Relaxed point defects in MgGeP2 (I-42d)

Each is one defect in a periodic cell, named by the atoms that it adds and removes. Nearby atoms may have rearranged, and its site needn't be the most stable one. Unless it was free, the lattice is the bulk crystal's, which may come from another functional.

One P vacancy (Ge12Mg12P23, charge +3), relaxed in r2SCAN:
47
Lattice="2.8826 -8.6478 -5.3083 2.8826 8.6478 -5.3083 8.6478 -2.8826 5.3083" pbc="T T T"
Mg 5.773 -2.946 -8.036
Mg 5.534 3.119 -7.755
Ge 8.888 -0.408 -7.582
P 4.374 1.214 -6.687
P 4.21 -4.489 -6.642
P 7.14 -1.364 -6.578
Ge 5.983 -5.394 -5.654
Ge 5.775 0.027 -5.259
Mg 8.654 2.892 -5.266
Ge 5.749 5.735 -5.304
Mg 8.708 -2.959 -5.22
Ge 11.579 0.004 -5.246
P 4.474 -1.411 -4
P 10.295 -1.434 -3.967
P 7.085 1.424 -3.968
P 4.507 4.273 -4.02
P 6.983 -4.37 -3.919
P 12.76 -4.393 -3.935
Mg 8.671 -5.84 -2.674
Ge 11.516 -2.907 -2.661
Ge 5.73 -2.818 -2.666
Mg 2.854 0.023 -2.698
Ge 5.826 2.892 -2.703
Mg 8.691 -0.002 -2.628
P 10.023 -4.133 -1.377
P 4.31 1.649 -1.396
P 10.112 -9.879 -1.311
P 7.207 -7.406 -1.272
P 4.367 -4.132 -1.311
P 1.483 -1.588 -1.318
P 7.181 -1.586 -1.346
P 10.131 1.631 -1.333
P 7.219 4.148 -1.333
Mg 11.292 5.557 -0.166
Mg 11.544 -0.043 -0.057
Mg 11.493 -5.655 -0.033
Ge 8.608 -2.871 -0.033
Mg 5.768 0.054 -0.038
Ge 8.649 2.848 -0.028
P 9.92 -7.109 1.297
P 7.359 -4.284 1.329
P 9.925 -1.457 1.263
P 4.125 -1.39 1.285
P 7.375 1.42 1.293
Ge 8.643 -0.051 2.557
Ge 8.636 -5.706 2.653
Mg 5.768 -2.853 2.66

One P vacancy (Ge12Mg12P23, charge -3), loosely relaxed in r2SCAN:
47
Lattice="2.8826 -8.6478 -5.3083 2.8826 8.6478 -5.3083 8.6478 -2.8826 5.3083" pbc="T T T"
Mg 5.781 -2.834 -8.043
Ge 8.217 0.181 -8.011
P 4.292 -4.38 -6.773
P 4.409 1.209 -6.676
P 7.182 -1.376 -6.536
Ge 5.465 -5.825 -5.259
Mg 8.671 -2.925 -5.252
Ge 5.746 -0.093 -5.265
Mg 3.141 -8.401 -5.015
P 12.861 -4.265 -4.115
P 6.976 -4.357 -4.016
P 10.331 -1.448 -3.983
P 7.04 1.42 -4.008
P 4.494 4.313 -4.042
P 4.427 -1.462 -3.909
Mg 3.179 -6.068 -2.848
Ge 5.77 -2.935 -2.657
Ge 11.577 -2.931 -2.693
Mg 8.669 -0.013 -2.686
Ge 5.739 2.868 -2.681
Mg 8.532 -5.824 -2.634
Mg 2.861 0.055 -2.614
P 10.064 -4.165 -1.352
P 10.098 1.651 -1.365
P 7.211 4.168 -1.381
P 10.236 -9.962 -1.294
P 7.212 -7.552 -1.336
P 4.372 -4.253 -1.334
P 7.172 -1.596 -1.321
P 4.254 1.706 -1.303
P 1.426 -1.514 -1.198
Mg 11.581 -0.008 -0.113
Ge 8.789 -8.617 0.025
Mg 5.868 -5.861 -0.037
Mg 11.506 -5.789 0.001
Ge 2.913 -2.888 -0.029
Ge 8.64 -2.869 -0.015
Mg 5.629 0.013 -0.017
Ge 8.637 2.903 -0.026
P 7.37 -4.302 1.326
P 9.941 -1.397 1.264
P 7.301 1.447 1.264
P 3.973 -1.333 1.364
P 10.083 -7.251 1.508
Mg 5.741 -2.763 2.644
Ge 8.624 0.049 2.596
Ge 8.721 -5.699 2.684

One P vacancy (Ge12Mg12P23, charge +1), loosely relaxed in r2SCAN:
47
Lattice="2.8826 -8.6478 -5.3083 2.8826 8.6478 -5.3083 8.6478 -2.8826 5.3083" pbc="T T T"
Mg 5.796 -2.946 -7.893
P 7.194 -1.224 -6.663
P 4.368 1.27 -6.712
P 4.292 -4.553 -6.597
Mg 8.667 -2.875 -5.36
Ge 5.742 -5.811 -5.262
Ge 5.764 0.015 -5.316
Mg 2.907 2.87 -5.347
Mg 8.658 2.876 -5.281
Ge 5.778 5.736 -5.295
P 7.009 -4.32 -4.011
P 4.484 -1.434 -4.016
P 10.262 -1.435 -4.016
P 7.027 1.435 -3.963
P 4.49 4.297 -3.977
P 12.8 -4.391 -3.907
Ge 5.72 -8.584 -2.735
Mg 8.654 -5.748 -2.678
Ge 5.77 -2.857 -2.685
Ge 11.523 -2.878 -2.683
Mg 2.894 0.001 -2.674
Mg 8.663 0.002 -2.663
Mg 2.817 -5.653 -2.646
Ge 5.756 2.872 -2.636
Mg 8.65 5.789 -2.611
P 7.187 -7.355 -1.366
P 10.077 -4.12 -1.352
P 10.14 -9.913 -1.267
P 4.36 -4.157 -1.345
P 1.481 -1.612 -1.309
P 7.214 -1.609 -1.349
P 4.3 1.589 -1.297
P 10.11 1.62 -1.333
P 7.216 4.129 -1.318
Mg 11.52 -5.733 -0.052
Ge 8.638 -8.632 -0.02
Ge 8.64 -2.871 -0.009
Mg 5.77 -0.019 -0.014
Ge 8.655 2.849 0.006
Mg 11.474 5.645 0.007
P 9.901 -7.153 1.282
P 7.361 -4.288 1.336
P 4.143 -1.431 1.327
P 9.941 -1.447 1.303
P 7.372 1.421 1.33
Ge 8.662 -0.026 2.63
Ge 8.637 -5.722 2.661

One P vacancy (Ge12Mg12P23, charge -1), loosely relaxed in r2SCAN:
47
Lattice="2.8826 -8.6478 -5.3083 2.8826 8.6478 -5.3083 8.6478 -2.8826 5.3083" pbc="T T T"
Mg 5.814 -2.836 -7.996
Ge 8.357 0.031 -8.005
P 4.293 -4.377 -6.775
P 4.424 1.238 -6.706
P 7.233 -1.392 -6.493
Mg 2.948 2.865 -5.363
Ge 5.386 -5.863 -5.3
Ge 5.775 -0.076 -5.286
Mg 8.699 2.822 -5.304
Mg 8.631 -3.02 -5.212
Mg 3.181 -8.459 -5.142
P 6.882 -4.442 -4.02
P 12.893 -4.238 -4.05
P 4.441 -1.452 -3.961
P 10.261 -1.456 -3.984
P 7.019 1.422 -3.964
P 4.51 4.312 -3.996
Mg 3.01 -5.814 -2.756
Mg 8.561 -5.792 -2.69
Ge 5.766 -2.915 -2.685
Ge 11.562 -2.888 -2.697
Mg 8.645 -0.006 -2.651
Mg 2.892 0.04 -2.647
Ge 5.734 2.865 -2.623
P 7.166 -7.461 -1.391
P 10.055 -4.133 -1.39
P 10.212 -9.896 -1.253
P 4.362 -4.199 -1.338
P 1.499 -1.586 -1.264
P 7.166 -1.607 -1.325
P 10.131 1.625 -1.349
P 4.222 1.678 -1.276
P 7.236 4.152 -1.339
Mg 11.504 -5.744 -0.068
Ge 8.641 -8.648 -0.014
Ge 2.942 -2.906 0.024
Ge 8.646 -2.858 -0.018
Mg 5.663 0.02 -0.02
Ge 8.701 2.91 -0.02
P 9.96 -7.219 1.325
P 7.394 -4.312 1.33
P 9.931 -1.411 1.298
P 7.352 1.478 1.253
P 4.113 -1.418 1.392
Ge 8.634 0.075 2.6
Ge 8.701 -5.726 2.671
Mg 5.805 -2.828 2.702

One P vacancy (Ge12Mg12P23, charge +2, atomic moments summing to 0.4 μB), relaxed in r2SCAN:
47
Lattice="2.8826 -8.6478 -5.3083 2.8826 8.6478 -5.3083 8.6478 -2.8826 5.3083" pbc="T T T"
Mg 5.777 -2.949 -8.001
Mg 5.624 3.064 -7.87
Ge 8.877 -0.345 -7.66
P 4.266 -4.477 -6.675
P 4.379 1.246 -6.704
P 7.146 -1.313 -6.61
Ge 5.735 -5.693 -5.383
Mg 8.687 -2.939 -5.268
Ge 5.761 0.032 -5.265
Ge 11.569 0.007 -5.264
Mg 8.642 2.887 -5.27
Ge 5.754 5.718 -5.31
P 6.985 -4.339 -3.981
P 4.471 -1.428 -4.012
P 10.275 -1.427 -3.986
P 7.054 1.437 -3.954
P 4.499 4.283 -4.001
P 12.784 -4.368 -3.94
Mg 8.648 -5.769 -2.701
Ge 11.52 -2.887 -2.674
Ge 5.763 -2.84 -2.686
Mg 2.884 0.026 -2.687
Ge 5.772 2.88 -2.65
Mg 8.675 0.007 -2.636
P 10.047 -4.119 -1.371
P 10.118 -9.879 -1.307
P 7.217 -7.381 -1.299
P 4.368 -4.139 -1.334
P 1.488 -1.595 -1.318
P 7.194 -1.594 -1.347
P 4.288 1.632 -1.336
P 10.121 1.634 -1.329
P 7.218 4.145 -1.331
Mg 11.515 -5.697 -0.077
Mg 5.774 0.046 -0.056
Mg 11.367 5.613 -0.12
Ge 8.627 -2.86 -0.023
Mg 11.546 -0.028 -0.047
Ge 8.649 2.861 -0.01
P 9.92 -7.113 1.289
P 7.367 -4.292 1.32
P 4.162 -1.427 1.279
P 9.922 -1.441 1.291
P 7.363 1.434 1.301
Ge 8.651 -0.003 2.596
Ge 8.639 -5.71 2.658
Mg 5.789 -2.871 2.678

One P vacancy (Ge12Mg12P23, charge -2, atomic moments summing to 0.4 μB), loosely relaxed in r2SCAN:
47
Lattice="2.8826 -8.6478 -5.3083 2.8826 8.6478 -5.3083 8.6478 -2.8826 5.3083" pbc="T T T"
Mg 5.796 -2.833 -8.023
Ge 8.326 0.124 -7.977
P 4.296 -4.373 -6.768
P 4.414 1.229 -6.688
P 7.209 -1.38 -6.518
Mg 2.938 2.87 -5.395
Ge 5.424 -5.84 -5.267
Ge 5.753 -0.083 -5.279
Mg 8.649 -2.974 -5.239
Mg 3.126 -8.419 -5.08
P 12.867 -4.258 -4.082
P 6.931 -4.394 -4.018
P 10.288 -1.457 -3.978
P 7.028 1.418 -3.99
P 4.497 4.311 -4.02
P 4.433 -1.456 -3.934
Mg 3.145 -6.02 -2.859
Mg 8.555 -5.797 -2.666
Ge 5.765 -2.923 -2.67
Ge 11.571 -2.91 -2.689
Mg 8.651 -0.011 -2.668
Ge 5.732 2.861 -2.657
Mg 2.88 0.051 -2.624
P 4.349 -4.238 -1.364
P 10.064 -4.148 -1.365
P 10.109 1.635 -1.357
P 7.218 4.158 -1.368
P 10.209 -9.912 -1.292
P 7.21 -7.483 -1.341
P 7.167 -1.605 -1.318
P 4.236 1.702 -1.283
P 1.461 -1.552 -1.227
Ge 8.714 -8.638 0.023
Mg 5.833 -5.828 -0.008
Mg 11.501 -5.771 -0.024
Ge 2.927 -2.908 -0.007
Ge 8.651 -2.857 -0.014
Mg 5.645 0.02 -0.022
Ge 8.662 2.907 -0.027
P 7.392 -4.305 1.328
P 9.939 -1.399 1.288
P 7.325 1.464 1.254
P 10.025 -7.249 1.428
P 4.046 -1.381 1.371
Ge 8.634 0.075 2.596
Ge 8.71 -5.717 2.681
Mg 5.77 -2.798 2.668

One Mg vacancy (Ge12Mg11P24, charge -2), relaxed in r2SCAN:
47
Lattice="2.8826 -8.6478 -5.3083 2.8826 8.6478 -5.3083 8.6478 -2.8826 5.3083" pbc="T T T"
Mg 5.742 -2.801 -8.105
P 4.368 -4.451 -6.68
P 7.195 -1.261 -6.679
P 4.308 1.273 -6.669
Mg 8.656 -2.857 -5.355
Ge 5.745 -5.766 -5.296
Mg 2.888 -2.895 -5.309
Ge 5.739 -0.009 -5.336
P 4.442 -7.336 -4.191
P 12.85 -4.201 -4.153
P 7.051 -4.294 -4.002
P 10.262 -1.426 -3.999
P 7.027 1.426 -3.993
P 4.516 4.308 -3.998
P 4.465 -1.421 -3.944
Mg 2.912 -5.868 -2.801
Ge 5.742 -8.601 -2.729
Mg 8.641 -5.761 -2.661
Ge 5.76 -2.897 -2.654
Ge 11.546 -2.929 -2.718
Mg 8.646 -0.008 -2.657
Ge 5.766 2.87 -2.652
Mg 2.786 -0.032 -2.53
P 4.322 -4.216 -1.371
P 7.193 -7.37 -1.345
P 10.087 -4.153 -1.326
P 7.197 -1.615 -1.308
P 4.324 1.612 -1.314
P 10.074 1.607 -1.323
P 7.217 4.139 -1.329
P 10.235 -9.98 -1.139
P 1.335 -1.557 -1.126
Ge 8.678 -8.658 -0.057
Mg 5.783 -5.764 0.014
Ge 2.888 -2.892 -0.047
Ge 8.648 -2.893 0.026
Mg 5.74 -0.017 0.04
Mg 11.521 -0.013 0
Ge 8.661 2.895 0.042
P 9.904 -7.205 1.331
P 7.373 1.425 1.342
P 7.391 -4.337 1.374
P 4.172 -1.501 1.378
P 9.906 -1.434 1.363
Ge 8.713 -5.749 2.73
Ge 8.607 -0.013 2.727
Mg 5.869 -2.847 2.783

One Mg vacancy (Ge12Mg11P24, charge -1, atomic moments summing to 0.5 μB), loosely relaxed in r2SCAN:
47
Lattice="2.8826 -8.6478 -5.3083 2.8826 8.6478 -5.3083 8.6478 -2.8826 5.3083" pbc="T T T"
Mg 5.77 -2.803 -8.095
P 4.373 -4.439 -6.678
P 7.185 -1.255 -6.664
P 4.306 1.269 -6.664
Mg 8.64 -2.873 -5.356
Ge 5.763 -5.752 -5.311
Mg 2.891 -2.882 -5.314
Ge 5.731 -0.001 -5.321
Ge 5.779 5.739 -5.314
P 4.426 -7.305 -4.205
P 12.861 -4.207 -4.159
P 7.039 -4.3 -3.985
P 10.227 -1.428 -3.998
P 7.035 1.426 -3.998
P 4.51 4.297 -3.984
P 4.456 -1.418 -3.941
Mg 2.903 -5.857 -2.77
Ge 5.723 -8.631 -2.74
Mg 8.648 -5.75 -2.663
Ge 5.753 -2.883 -2.656
Ge 11.546 -2.898 -2.73
Ge 5.769 2.855 -2.657
Mg 8.628 -0.009 -2.65
Ge 11.576 2.901 -2.582
Mg 2.804 -0.027 -2.524
Mg 8.732 5.744 -2.542
P 7.19 -7.378 -1.382
P 4.315 -4.196 -1.373
P 10.103 -4.145 -1.345
P 7.198 -1.626 -1.306
P 4.334 1.611 -1.306
P 10.079 1.595 -1.327
P 7.206 4.113 -1.314
P 10.177 -9.942 -1.17
P 1.345 -1.574 -1.119
Ge 8.632 -8.63 -0.01
Mg 5.778 -5.769 0
Ge 8.664 -2.884 0.017
Mg 5.758 -0.014 0.036
Mg 11.529 -0.013 -0.001
Ge 8.672 2.873 0.03
P 9.921 -7.195 1.335
P 7.4 -4.338 1.347
P 4.189 -1.493 1.381
P 9.936 -1.447 1.362
P 7.379 1.423 1.365
Ge 8.663 -0.012 2.715

One Ge vacancy (Ge11Mg12P24, charge -4), loosely relaxed in r2SCAN:
47
Lattice="2.8826 -8.6478 -5.3083 2.8826 8.6478 -5.3083 8.6478 -2.8826 5.3083" pbc="T T T"
Mg 5.795 -0.023 -10.562
Ge 8.681 -0.148 -7.932
Mg 5.847 -2.706 -7.821
Mg 5.686 2.696 -7.782
P 4.328 -4.473 -6.65
P 7.179 -1.051 -6.533
P 4.299 1.128 -6.442
Mg 8.502 -2.777 -5.371
Mg 2.935 2.879 -5.365
Ge 5.745 -5.813 -5.326
Ge 11.506 -0.005 -5.296
Ge 5.783 5.729 -5.315
Mg 2.925 -2.849 -5.224
Mg 8.594 2.753 -5.185
P 4.66 -1.472 -4.138
P 6.843 1.413 -4.069
P 7.002 -4.362 -3.99
P 10.171 -1.416 -4.02
P 4.53 -7.245 -3.927
P 12.767 -4.271 -3.904
P 4.471 4.388 -3.924
Mg 3.047 -0.074 -2.859
Mg 8.507 0.101 -2.788
Mg 8.65 -5.77 -2.69
Ge 5.611 -2.934 -2.714
Ge 5.884 2.913 -2.696
Ge 11.511 -2.711 -2.574
Ge 11.561 2.871 -2.634
P 7.238 -7.376 -1.353
P 10.084 -4.168 -1.352
P 7.197 -1.673 -1.425
P 1.498 -1.573 -1.355
P 4.326 1.649 -1.406
P 10.101 -9.937 -1.31
P 4.322 -4.273 -1.258
P 10.067 1.618 -1.328
P 7.186 4.256 -1.237
Mg 5.802 0.014 -0.151
Ge 8.634 -2.889 -0.051
Ge 8.671 2.956 0.002
P 4.257 -1.442 1.217
P 7.398 -4.351 1.321
P 9.922 -1.445 1.303
P 7.399 1.434 1.285
P 9.95 -7.25 1.362
Mg 5.768 -2.896 2.642
Ge 8.666 -0.015 2.65

One Ge vacancy (Ge11Mg12P24, charge -3, atomic moments summing to 0.5 μB), relaxed in r2SCAN:
47
Lattice="2.8826 -8.6478 -5.3083 2.8826 8.6478 -5.3083 8.6478 -2.8826 5.3083" pbc="T T T"
Mg 5.793 -0.016 -10.58
Ge 8.674 -0.123 -7.961
Mg 5.793 2.747 -7.856
Mg 5.834 -2.755 -7.847
P 4.318 -4.476 -6.644
P 7.123 -1.028 -6.586
P 4.336 1.175 -6.556
Mg 8.491 -2.75 -5.359
Ge 5.772 -5.781 -5.336
Ge 11.509 -0.006 -5.292
Mg 2.931 2.868 -5.288
Ge 5.788 5.725 -5.303
Mg 2.92 -2.868 -5.204
Mg 8.59 2.76 -5.188
P 4.598 -1.445 -4.114
P 6.836 1.419 -4.081
P 4.553 -7.239 -3.975
P 7.006 -4.323 -3.988
P 10.184 -1.411 -3.983
P 12.793 -4.3 -3.929
P 4.484 4.371 -3.924
Mg 3.011 -0.092 -2.774
Mg 8.501 0.116 -2.772
Mg 8.635 -5.761 -2.682
Ge 5.619 -2.891 -2.722
Ge 5.893 2.913 -2.694
Mg 8.656 5.74 -2.658
Ge 11.516 -2.811 -2.622
Ge 11.557 2.859 -2.639
P 7.208 -1.663 -1.423
P 4.335 1.661 -1.403
P 10.1 -9.926 -1.313
P 7.225 -7.385 -1.347
P 4.349 -4.237 -1.264
P 10.09 -4.178 -1.33
P 1.477 -1.609 -1.326
P 10.071 1.606 -1.318
P 7.178 4.248 -1.225
Mg 5.792 0.008 -0.141
Ge 8.633 -2.89 -0.036
Ge 8.656 2.931 0.011
P 4.252 -1.447 1.24
P 7.39 -4.365 1.316
P 9.929 -1.466 1.327
P 7.372 1.43 1.293
P 9.953 -7.267 1.372
Ge 8.662 -0.007 2.642

One interstitial P atom (Ge12Mg12P25, charge +1), loosely relaxed in r2SCAN:
49
Lattice="2.8826 -8.6478 -5.3083 2.8826 8.6478 -5.3083 8.6478 -2.8826 5.3083" pbc="T T T"
Mg 5.819 -2.844 -8.161
Ge 8.633 -0.31 -7.578
Mg 5.632 2.941 -7.627
P 4.184 -4.323 -6.92
P 4.276 1.115 -6.55
P 7.161 -1.6 -6.383
Ge 5.897 -5.453 -5.998
Ge 5.761 -0.112 -5.259
Mg 2.999 -8.548 -5.183
Mg 8.788 -3.1 -5.155
Ge 11.629 -0.053 -5.188
P 6.199 -6.673 -4.129
P 12.801 -4.281 -4.066
P 7.156 1.366 -4.124
P 4.571 4.328 -4.126
P 6.847 -4.434 -4.011
P 4.41 -1.465 -3.966
P 10.294 -1.487 -3.911
P 4.381 -7.386 -3.296
Ge 5.952 2.917 -2.921
Mg 2.801 0.048 -2.778
Mg 8.602 -5.93 -2.695
Ge 11.515 -2.98 -2.635
Ge 5.663 -2.855 -2.633
Mg 8.669 -0.014 -2.636
P 4.414 1.726 -1.744
P 9.973 -4.219 -1.388
P 10.156 1.617 -1.36
P 7.266 4.137 -1.415
P 10.192 -9.909 -1.265
P 7.111 -1.572 -1.344
P 1.48 -1.512 -1.295
P 7.284 -7.531 -1.216
P 4.359 -4.123 -1.238
Mg 5.863 -5.804 -0.054
Ge 8.57 -2.886 -0.069
Mg 5.549 0.14 -0.059
Ge 8.695 2.876 -0.082
Mg 11.462 -5.765 -0.017
Ge 2.933 -2.788 -0.001
Mg 11.532 -0.031 -0.011
P 9.84 -1.424 1.227
P 7.327 1.454 1.172
P 7.383 -4.328 1.319
P 9.993 -7.215 1.429
P 4.152 -1.404 1.406
Ge 8.542 -0.002 2.516
Ge 8.699 -5.705 2.669
Mg 5.846 -2.839 2.673

One interstitial P atom (Ge12Mg12P25, charge +3), loosely relaxed in r2SCAN:
49
Lattice="2.8826 -8.6478 -5.3083 2.8826 8.6478 -5.3083 8.6478 -2.8826 5.3083" pbc="T T T"
P 6.54 0.512 -8.6
Mg 6.006 -2.672 -8.19
Ge 8.636 -0.192 -7.595
P 4.906 0.953 -7.072
P 4.471 -4.167 -6.918
P 7.353 -1.59 -6.317
Ge 5.72 -5.532 -5.566
Ge 5.932 -0.158 -5.21
Mg 8.736 2.925 -5.165
Mg 8.75 -3.174 -4.999
P 3.661 -6.344 -4.62
P 12.667 -4.544 -4.081
P 4.546 4.284 -4.095
P 10.389 -1.481 -3.982
P 4.478 -1.447 -3.966
P 7.061 1.437 -3.978
P 6.908 -4.507 -3.867
Ge 11.602 -3.001 -2.76
Ge 5.794 -2.858 -2.664
Mg 2.886 0.02 -2.694
Mg 8.7 -0.029 -2.749
Ge 5.715 2.833 -2.689
Mg 8.456 5.723 -2.652
Mg 8.661 -5.855 -2.625
Mg 2.733 -5.286 -2.435
P 10.096 -4.115 -1.365
P 7.234 -1.56 -1.389
P 10.071 1.634 -1.43
P 1.547 -1.609 -1.329
P 4.248 1.627 -1.336
P 7.144 4.056 -1.323
P 7.242 -7.405 -1.202
P 4.472 -4.07 -1.201
P 10.717 -9.588 -0.886
Mg 11.268 5.347 -0.227
Mg 11.57 -5.727 -0.077
Mg 5.698 -0.028 -0.068
Mg 11.53 0.12 -0.113
Ge 8.522 2.699 -0.063
Ge 8.663 -2.799 -0.049
Ge 8.732 -8.57 0.147
Ge 2.961 -2.855 0.052
P 10.047 -1.413 1.211
P 7.298 1.301 1.323
P 9.857 -6.971 1.364
P 7.378 -4.107 1.411
P 4.094 -1.316 1.403
Ge 8.89 0.139 2.524
Ge 8.595 -5.607 2.686

One interstitial P atom (Ge12Mg12P25, charge -1), loosely relaxed in r2SCAN:
49
Lattice="2.8826 -8.6478 -5.3083 2.8826 8.6478 -5.3083 8.6478 -2.8826 5.3083" pbc="T T T"
Mg 5.711 -2.916 -8.139
Ge 8.65 -0.079 -8.007
P 4.418 -4.576 -6.725
P 7.159 -1.305 -6.691
P 4.339 1.475 -6.431
Ge 5.751 -5.848 -5.309
Mg 8.596 -2.858 -5.296
Ge 5.814 0.03 -5.33
Mg 8.68 2.844 -5.296
Mg 2.922 3.032 -5.027
P 4.445 -7.377 -4.076
P 4.514 -1.438 -4.065
P 7.029 -4.372 -3.98
P 10.207 -1.35 -3.987
P 7.09 1.447 -3.937
P 4.672 4.379 -3.864
P 12.577 -4.103 -3.487
Mg 2.892 -5.813 -2.755
Mg 2.919 0.034 -2.769
Ge 5.753 -2.89 -2.706
Mg 8.632 0.024 -2.613
Ge 5.858 2.876 -2.577
Mg 8.671 5.642 -2.587
Mg 8.569 -5.709 -2.48
Ge 11.399 -2.545 -2.397
P 10.608 1.296 -1.733
P 1.61 -1.662 -1.454
P 4.378 -4.219 -1.383
P 10.116 -10.066 -1.259
P 7.163 -7.453 -1.322
P 7.154 -1.597 -1.329
P 4.347 1.587 -1.344
P 10.008 -3.99 -1.243
P 7.2 4.149 -1.171
Mg 11.693 -5.648 -0.34
Ge 8.676 -8.699 -0.053
P 10.508 2.63 -0.074
Ge 2.987 -2.925 -0.043
Mg 5.753 0.017 0.037
Mg 11.387 5.326 -0.009
Ge 8.533 -2.844 0.074
Ge 8.403 3.101 0.517
P 10.181 -7.225 0.957
P 4.241 -1.507 1.34
P 9.851 -1.393 1.32
P 7.416 -4.403 1.364
P 7.221 1.414 1.567
Ge 8.98 -5.863 2.372
Ge 8.608 -0.067 2.74

One interstitial P atom (Ge12Mg12P25, charge -3), loosely relaxed in r2SCAN:
49
Lattice="2.8826 -8.6478 -5.3083 2.8826 8.6478 -5.3083 8.6478 -2.8826 5.3083" pbc="T T T"
Mg 5.751 -3.02 -7.874
Ge 8.607 -0.172 -7.826
Mg 5.729 2.935 -7.843
P 4.382 -4.737 -6.732
P 4.303 1.245 -6.608
P 7.228 -1.493 -6.456
Mg 3.064 -3.069 -5.396
Mg 2.95 -8.524 -5.282
P 7.402 -5.775 -5.266
Ge 11.553 -0.137 -5.323
Ge 5.83 0 -5.34
Mg 2.911 2.88 -5.257
Ge 5.639 5.859 -5.275
Mg 8.461 -3.381 -5.107
Ge 5.305 -5.231 -4.432
P 7.315 1.51 -4.314
P 12.947 -4.333 -3.996
P 10.234 -1.613 -4.025
P 4.474 -1.366 -4.038
P 4.543 4.316 -3.959
P 4.414 -7.296 -3.637
P 6.983 -4.172 -2.96
Ge 6.068 2.859 -2.895
Mg 8.707 -5.916 -2.793
Ge 11.578 -2.965 -2.673
Mg 8.686 0 -2.747
Mg 2.868 0.073 -2.722
Ge 5.655 -2.481 -2.378
P 4.604 1.569 -1.675
P 10.127 -9.954 -1.428
P 7.307 -7.539 -1.395
P 10.185 -4.296 -1.388
P 1.399 -1.526 -1.387
P 10.191 1.601 -1.402
P 7.355 4.19 -1.43
P 4.194 -3.934 -1.292
P 7.243 -1.366 -1.114
Mg 5.968 -5.584 -0.56
Ge 8.703 -2.936 -0.144
Ge 8.778 2.919 -0.085
Mg 5.682 0.219 0.112
P 7.385 -4.364 1.167
P 9.906 -1.469 1.233
P 7.489 1.495 1.215
P 9.956 -7.27 1.266
P 4.113 -1.391 1.297
Ge 8.685 -5.755 2.533
Mg 5.827 -2.863 2.475
Ge 8.678 0.014 2.515

One interstitial P atom (Ge12Mg12P25, charge +2, atomic moments summing to 0.5 μB), loosely relaxed in r2SCAN:
49
Lattice="2.8826 -8.6478 -5.3083 2.8826 8.6478 -5.3083 8.6478 -2.8826 5.3083" pbc="T T T"
Mg 5.802 -2.875 -8.134
Mg 5.631 2.957 -7.7
Ge 8.593 -0.333 -7.628
P 4.181 -4.388 -6.851
P 4.312 1.131 -6.585
P 7.142 -1.595 -6.395
Ge 5.956 -5.442 -5.997
Ge 5.761 -0.1 -5.261
Mg 2.901 2.84 -5.342
Mg 2.968 -8.56 -5.217
Mg 8.797 -3.076 -5.177
Ge 11.604 -0.033 -5.211
P 7.148 1.355 -4.083
P 4.556 4.317 -4.114
P 6.348 -6.674 -4.032
P 6.846 -4.428 -4.007
P 12.807 -4.304 -4.043
P 4.418 -1.459 -3.967
P 10.294 -1.478 -3.927
P 4.434 -7.331 -3.383
Ge 5.943 2.929 -2.897
Mg 2.783 0.021 -2.771
Ge 11.531 -2.961 -2.65
Mg 8.649 -5.904 -2.646
Ge 5.654 -2.846 -2.62
Mg 8.682 -0.028 -2.622
P 4.412 1.68 -1.721
P 9.996 -4.185 -1.377
P 7.269 4.136 -1.409
P 10.164 -9.896 -1.284
P 4.329 -4.122 -1.253
P 7.126 -1.588 -1.342
P 1.457 -1.532 -1.301
P 10.149 1.607 -1.35
P 7.191 -7.524 -1.218
Ge 8.577 -2.885 -0.054
Mg 5.6 0.103 -0.06
Ge 8.693 2.868 -0.074
Mg 5.814 -5.756 -0.019
Mg 11.465 -5.744 -0.007
Ge 2.908 -2.796 -0.004
P 9.859 -1.426 1.223
P 7.33 1.454 1.196
P 7.378 -4.32 1.321
P 9.965 -7.194 1.397
P 4.14 -1.403 1.383
Ge 8.553 -0.021 2.506
Ge 8.673 -5.713 2.667
Mg 5.826 -2.836 2.656

One interstitial P atom (Ge12Mg12P25, charge +4, atomic moments summing to 0.5 μB), relaxed in r2SCAN:
49
Lattice="2.8826 -8.6478 -5.3083 2.8826 8.6478 -5.3083 8.6478 -2.8826 5.3083" pbc="T T T"
P 6.564 0.586 -8.593
Mg 6.06 -2.733 -8.175
Ge 8.647 -0.212 -7.604
P 4.927 0.985 -7.069
P 4.416 -4.151 -6.924
P 7.345 -1.589 -6.327
Ge 5.743 -5.503 -5.575
Ge 5.943 -0.141 -5.212
Mg 8.762 -3.15 -5.013
P 3.673 -6.308 -4.634
P 4.583 4.25 -4.104
P 12.643 -4.608 -3.991
P 10.424 -1.493 -3.991
P 4.483 -1.421 -3.97
P 7.086 1.432 -3.981
P 6.908 -4.465 -3.874
Ge 11.609 -2.99 -2.709
Ge 5.785 -2.829 -2.656
Mg 2.871 0.019 -2.687
Mg 8.712 -0.046 -2.75
Ge 5.748 2.814 -2.679
Mg 8.433 5.683 -2.718
Mg 8.657 -5.844 -2.631
Mg 2.716 -5.255 -2.448
P 10.084 -4.112 -1.355
P 7.224 -1.534 -1.383
P 10.076 1.613 -1.426
P 1.524 -1.606 -1.329
P 4.235 1.64 -1.348
P 7.155 4.066 -1.313
P 7.247 -7.42 -1.224
P 4.468 -4.076 -1.22
P 10.731 -9.615 -0.868
Mg 11.555 -5.694 -0.051
Ge 8.64 -2.796 -0.058
Mg 5.679 -0.015 -0.064
Mg 11.509 0.121 -0.07
Ge 8.524 2.678 -0.08
Mg 11.299 5.324 -0.14
Ge 2.951 -2.86 0.024
Ge 8.744 -8.576 0.13
Mg 5.853 -5.731 0.107
P 10.019 -1.426 1.215
P 7.297 1.3 1.325
P 9.839 -6.967 1.351
P 7.379 -4.13 1.389
P 4.079 -1.328 1.382
Ge 8.871 0.111 2.524
Ge 8.583 -5.615 2.684
